Relaxed structures: Fm-3m Fe3Al(111) on Fm-3m Pb(111)

3 cells of Fe3Al(111) on 4 of Pb(111), with [11-2] along [10-1]; the film is strained by −0.4% and −0.4% in the plane and +0.5% along its normal. The learned potential PET-MAD placed the film on the substrate, for up to three pairs of terminations. DFT then relaxed up to 6 Å on each side of the interface, with the rest of the substrate held and the rest of the film rigid, and the same atoms of each slab alone.

The interface (12 Al, 36 Fe and 20 Pb atoms), relaxed in r2SCAN+rVV10:
68
Lattice="7.0181 0 0 -3.5091 6.0779 0 0 0 40.32" pbc="T T F"
Pb 0.012 2.028 7.137
Pb 3.521 2.028 7.137
Pb -1.743 5.067 7.137
Pb 1.766 5.067 7.137
Pb 0.001 0.002 9.893
Pb 3.51 0.002 9.893
Pb -1.753 3.041 9.893
Pb 1.756 3.041 9.893
Pb 1.754 1.013 12.817
Pb 5.264 1.013 12.817
Pb 0 4.052 12.817
Pb 3.509 4.052 12.817
Pb 0.101 2.023 15.623
Pb 3.457 2.049 15.624
Pb 1.76 5.018 15.619
Pb -1.771 5.033 15.751
Pb 3.287 0.459 18.468
Pb -1.252 2.963 18.467
Pb 3.181 5.669 18.471
Pb 1.745 3.032 19.425
Fe 0.613 0.815 20.669
Fe 4.234 3.171 20.663
Fe 0.389 5.119 20.667
Fe 2.936 1.108 21.509
Fe -0.509 2.964 21.508
Fe 2.825 5.018 21.516
Fe -1.756 5.058 22.049
Fe 5.261 1.006 22.101
Fe 1.75 3.028 22.262
Al 0.581 0.996 23.125
Al 4.098 3.033 23.121
Al 0.579 5.06 23.12
Fe 2.925 1.005 23.947
Fe -0.586 3.028 23.947
Fe 2.921 5.054 23.95
Fe 5.263 1.002 24.75
Fe -1.755 5.054 24.75
Fe 1.752 3.026 24.763
Fe 0.582 0.997 25.598
Fe 4.096 3.027 25.595
Fe 0.583 5.055 25.594
Al 2.923 0.998 26.419
Al -0.586 3.024 26.419
Al 2.923 5.05 26.419
Fe 5.262 0.998 27.253
Fe 1.753 3.024 27.253
Fe -1.756 5.05 27.253
Fe 0.584 0.998 28.088
Fe 4.093 3.024 28.088
Fe 0.584 5.05 28.088
Fe 2.923 0.998 28.922
Fe -0.586 3.024 28.922
Fe 2.923 5.05 28.922
Al 5.262 0.998 29.756
Al 1.753 3.024 29.756
Al -1.756 5.05 29.756
Fe 0.584 0.998 30.591
Fe 4.093 3.024 30.591
Fe 0.584 5.05 30.591
Fe 2.923 0.998 31.425
Fe -0.586 3.024 31.425
Fe 2.923 5.05 31.425
Fe 5.262 0.998 32.26
Fe 1.753 3.024 32.26
Fe -1.756 5.05 32.26
Al 0.584 0.998 33.094
Al 4.093 3.024 33.094
Al 0.584 5.05 33.094

The strained slab of Fm-3m Fe3Al(111) alone (12 Al and 36 Fe atoms), relaxed in r2SCAN+rVV10:
48
Lattice="7.0181 0 0 -3.5091 6.0779 0 0 0 25.6" pbc="T T F"
Fe 0.621 0.985 6.595
Fe 4.13 3.011 6.596
Fe 0.622 5.037 6.596
Fe 2.973 0.985 7.525
Fe -0.536 3.011 7.526
Fe 2.973 5.037 7.525
Fe 5.309 0.987 8.025
Fe 1.801 3.013 8.025
Fe -1.709 5.038 8.025
Al 0.631 0.986 9.089
Al 4.14 3.012 9.089
Al 0.631 5.038 9.089
Fe 2.97 0.986 9.918
Fe -0.539 3.012 9.918
Fe 2.97 5.038 9.918
Fe 5.31 0.986 10.724
Fe 1.801 3.012 10.724
Fe -1.708 5.038 10.724
Fe 0.63 0.986 11.555
Fe 4.139 3.012 11.555
Fe 0.63 5.038 11.555
Al 2.968 0.984 12.383
Al -0.541 3.01 12.383
Al 2.968 5.036 12.383
Fe 5.308 0.984 13.217
Fe 1.799 3.01 13.217
Fe -1.711 5.036 13.217
Fe 0.629 0.984 14.052
Fe 4.138 3.01 14.052
Fe 0.629 5.036 14.052
Fe 2.968 0.984 14.886
Fe -0.541 3.01 14.886
Fe 2.968 5.036 14.886
Al 5.308 0.984 15.721
Al 1.799 3.01 15.721
Al -1.711 5.036 15.721
Fe 0.629 0.984 16.555
Fe 4.138 3.01 16.555
Fe 0.629 5.036 16.555
Fe 2.968 0.984 17.39
Fe -0.541 3.01 17.39
Fe 2.968 5.036 17.39
Fe 5.308 0.984 18.224
Fe 1.799 3.01 18.224
Fe -1.711 5.036 18.224
Al 0.629 0.984 19.058
Al 4.138 3.01 19.058
Al 0.629 5.036 19.058

The interface (12 Al, 36 Fe and 20 Pb atoms), relaxed in r2SCAN+rVV10:
68
Lattice="7.0181 0 0 -3.5091 6.0779 0 0 0 40.32" pbc="T T F"
Pb 0.012 2.028 7.134
Pb 3.521 2.028 7.134
Pb -1.743 5.067 7.134
Pb 1.766 5.067 7.134
Pb 0.001 0.002 9.89
Pb 3.51 0.002 9.89
Pb -1.753 3.041 9.89
Pb 1.756 3.041 9.89
Pb 1.754 1.013 12.814
Pb 5.264 1.013 12.814
Pb 0 4.052 12.814
Pb 3.509 4.052 12.814
Pb -0.059 2.035 15.737
Pb 3.507 2.009 15.669
Pb -1.735 5.125 15.678
Pb 1.668 5.055 15.669
Pb 0.258 0 18.591
Pb 4.869 2.696 18.623
Pb 1.334 3.484 18.619
Pb 3.318 0.066 19.245
Fe 5.701 0.077 20.789
Fe 2.154 2.121 20.797
Fe -1.357 4.09 20.796
Fe 1.016 0.067 21.449
Fe 4.494 2.076 21.465
Fe 0.984 4.14 21.456
Al -0.172 2.094 22.184
Al 3.335 4.123 22.182
Al 3.333 0.067 22.33
Fe 5.699 0.07 23.13
Fe 2.155 2.117 23.134
Fe -1.356 4.099 23.133
Fe 1.007 0.071 23.968
Fe 4.5 2.086 23.972
Fe 0.991 4.132 23.97
Fe 3.336 0.072 24.823
Fe -0.171 2.099 24.755
Fe 3.337 4.125 24.753
Al 5.686 0.072 25.621
Al 2.163 2.107 25.623
Al -1.346 4.117 25.622
Fe 0.998 0.073 26.461
Fe 4.507 2.099 26.461
Fe 0.998 4.125 26.461
Fe 3.337 0.073 27.295
Fe -0.172 2.099 27.295
Fe 3.337 4.125 27.295
Fe 5.677 0.073 28.13
Fe 2.168 2.099 28.13
Fe -1.341 4.125 28.13
Al 0.998 0.073 28.964
Al 4.507 2.099 28.964
Al 0.998 4.125 28.964
Fe 3.337 0.073 29.799
Fe -0.172 2.099 29.799
Fe 3.337 4.125 29.799
Fe 5.677 0.073 30.633
Fe 2.168 2.099 30.633
Fe -1.341 4.125 30.633
Fe 0.998 0.073 31.468
Fe 4.507 2.099 31.468
Fe 0.998 4.125 31.468
Al 3.337 0.073 32.302
Al -0.172 2.099 32.302
Al 3.337 4.125 32.302
Fe 5.677 0.073 33.137
Fe 2.168 2.099 33.137
Fe -1.341 4.125 33.137

The strained slab of Fm-3m Fe3Al(111) alone (12 Al and 36 Fe atoms), relaxed in r2SCAN+rVV10:
48
Lattice="7.0181 0 0 -3.5091 6.0779 0 0 0 25.6" pbc="T T F"
Fe 5.678 0.075 6.705
Fe 2.169 2.101 6.705
Fe -1.34 4.127 6.705
Fe 1 0.074 7.468
Fe 4.509 2.1 7.468
Fe 1 4.126 7.468
Al 3.339 0.074 8.134
Al -0.17 2.1 8.134
Al 3.339 4.126 8.134
Fe 5.678 0.073 9.043
Fe 2.169 2.099 9.043
Fe -1.34 4.125 9.043
Fe 0.998 0.072 9.912
Fe 4.507 2.098 9.912
Fe 0.998 4.124 9.912
Fe 3.338 0.073 10.704
Fe -0.171 2.099 10.704
Fe 3.338 4.125 10.704
Al 5.676 0.071 11.528
Al 2.167 2.097 11.528
Al -1.342 4.123 11.528
Fe 0.997 0.07 12.383
Fe 4.506 2.096 12.383
Fe 0.997 4.122 12.383
Fe 3.337 0.07 13.217
Fe -0.173 2.096 13.217
Fe 3.337 4.122 13.217
Fe 5.676 0.07 14.052
Fe 2.167 2.096 14.052
Fe -1.342 4.122 14.052
Al 0.997 0.07 14.886
Al 4.506 2.096 14.886
Al 0.997 4.122 14.886
Fe 3.337 0.07 15.721
Fe -0.173 2.096 15.721
Fe 3.337 4.122 15.721
Fe 5.676 0.07 16.555
Fe 2.167 2.096 16.555
Fe -1.342 4.122 16.555
Fe 0.997 0.07 17.39
Fe 4.506 2.096 17.39
Fe 0.997 4.122 17.39
Al 3.337 0.07 18.224
Al -0.173 2.096 18.224
Al 3.337 4.122 18.224
Fe 5.676 0.07 19.058
Fe 2.167 2.096 19.058
Fe -1.342 4.122 19.058

The interface (12 Al, 36 Fe and 20 Pb atoms), relaxed in r2SCAN+rVV10:
68
Lattice="7.0181 0 0 -3.5091 6.0779 0 0 0 40.32" pbc="T T F"
Pb 0.012 2.028 7.026
Pb 3.521 2.028 7.026
Pb -1.743 5.067 7.026
Pb 1.766 5.067 7.026
Pb 0.001 0.002 9.781
Pb 3.51 0.002 9.781
Pb -1.753 3.041 9.781
Pb 1.756 3.041 9.781
Pb 1.754 1.013 12.705
Pb 5.264 1.013 12.705
Pb 0 4.052 12.705
Pb 3.509 4.052 12.705
Pb 3.596 2.04 15.505
Pb -0.081 2.148 15.508
Pb -1.801 5.067 15.512
Pb 1.768 5.081 15.556
Pb 2.173 3.039 18.314
Pb -0.292 5.764 18.346
Pb -0.276 0.579 18.356
Pb 5.184 3.175 19.398
Al 3.878 0.888 20.83
Al 0.843 3.186 20.812
Al -3.126 5.479 20.833
Fe -0.779 1.405 21.6
Fe 3.148 3.185 21.605
Fe -0.775 4.96 21.6
Fe 1.701 1.159 22.389
Fe 1.704 5.213 22.38
Fe -1.812 3.185 22.751
Fe 4.011 1.108 23.281
Fe 0.592 3.187 23.268
Fe -3.009 5.267 23.282
Al -0.659 1.199 24.136
Al 2.909 3.189 24.137
Al -0.659 5.175 24.134
Fe 1.7 1.16 24.944
Fe 1.7 5.216 24.946
Fe -1.811 3.187 25.082
Fe 4.03 1.149 25.805
Fe 0.544 3.189 25.802
Fe -2.987 5.228 25.805
Fe -0.642 1.163 26.644
Fe 2.868 3.189 26.644
Fe -0.642 5.215 26.644
Al 1.698 1.163 27.478
Al -1.811 3.189 27.478
Al 1.698 5.215 27.478
Fe 4.037 1.163 28.313
Fe 0.528 3.189 28.313
Fe -2.981 5.215 28.313
Fe -0.642 1.163 29.147
Fe 2.868 3.189 29.147
Fe -0.642 5.215 29.147
Fe 1.698 1.163 29.981
Fe -1.811 3.189 29.981
Fe 1.698 5.215 29.981
Al 4.037 1.163 30.816
Al 0.528 3.189 30.816
Al -2.981 5.215 30.816
Fe -0.642 1.163 31.65
Fe 2.868 3.189 31.65
Fe -0.642 5.215 31.65
Fe 1.698 1.163 32.485
Fe -1.811 3.189 32.485
Fe 1.698 5.215 32.485
Fe 4.037 1.163 33.319
Fe 0.528 3.189 33.319
Fe -2.981 5.215 33.319

The strained slab of Fm-3m Fe3Al(111) alone (12 Al and 36 Fe atoms), relaxed in r2SCAN+rVV10:
48
Lattice="7.0181 0 0 -3.5091 6.0779 0 0 0 25.6" pbc="T T F"
Al 4.035 1.163 6.593
Al 0.526 3.189 6.593
Al -2.983 5.215 6.593
Fe -0.643 1.163 7.386
Fe 2.866 3.189 7.386
Fe -0.643 5.215 7.386
Fe 1.695 1.161 8.213
Fe -1.814 3.187 8.213
Fe 1.695 5.213 8.213
Fe 4.036 1.163 9.062
Fe 0.527 3.189 9.062
Fe -2.982 5.215 9.062
Al -0.642 1.165 9.9
Al 2.867 3.191 9.9
Al -0.642 5.216 9.9
Fe 1.697 1.164 10.707
Fe -1.812 3.19 10.707
Fe 1.697 5.216 10.707
Fe 4.037 1.165 11.548
Fe 0.528 3.191 11.548
Fe -2.981 5.217 11.548
Fe -0.642 1.165 12.383
Fe 2.867 3.19 12.383
Fe -0.642 5.216 12.383
Al 1.697 1.165 13.217
Al -1.812 3.19 13.217
Al 1.697 5.216 13.217
Fe 4.037 1.165 14.052
Fe 0.527 3.19 14.052
Fe -2.982 5.216 14.052
Fe -0.642 1.165 14.886
Fe 2.867 3.19 14.886
Fe -0.642 5.216 14.886
Fe 1.697 1.165 15.721
Fe -1.812 3.19 15.721
Fe 1.697 5.216 15.721
Al 4.037 1.165 16.555
Al 0.527 3.19 16.555
Al -2.982 5.216 16.555
Fe -0.642 1.165 17.39
Fe 2.867 3.19 17.39
Fe -0.642 5.216 17.39
Fe 1.697 1.165 18.224
Fe -1.812 3.19 18.224
Fe 1.697 5.216 18.224
Fe 4.037 1.165 19.058
Fe 0.527 3.19 19.058
Fe -2.982 5.216 19.058
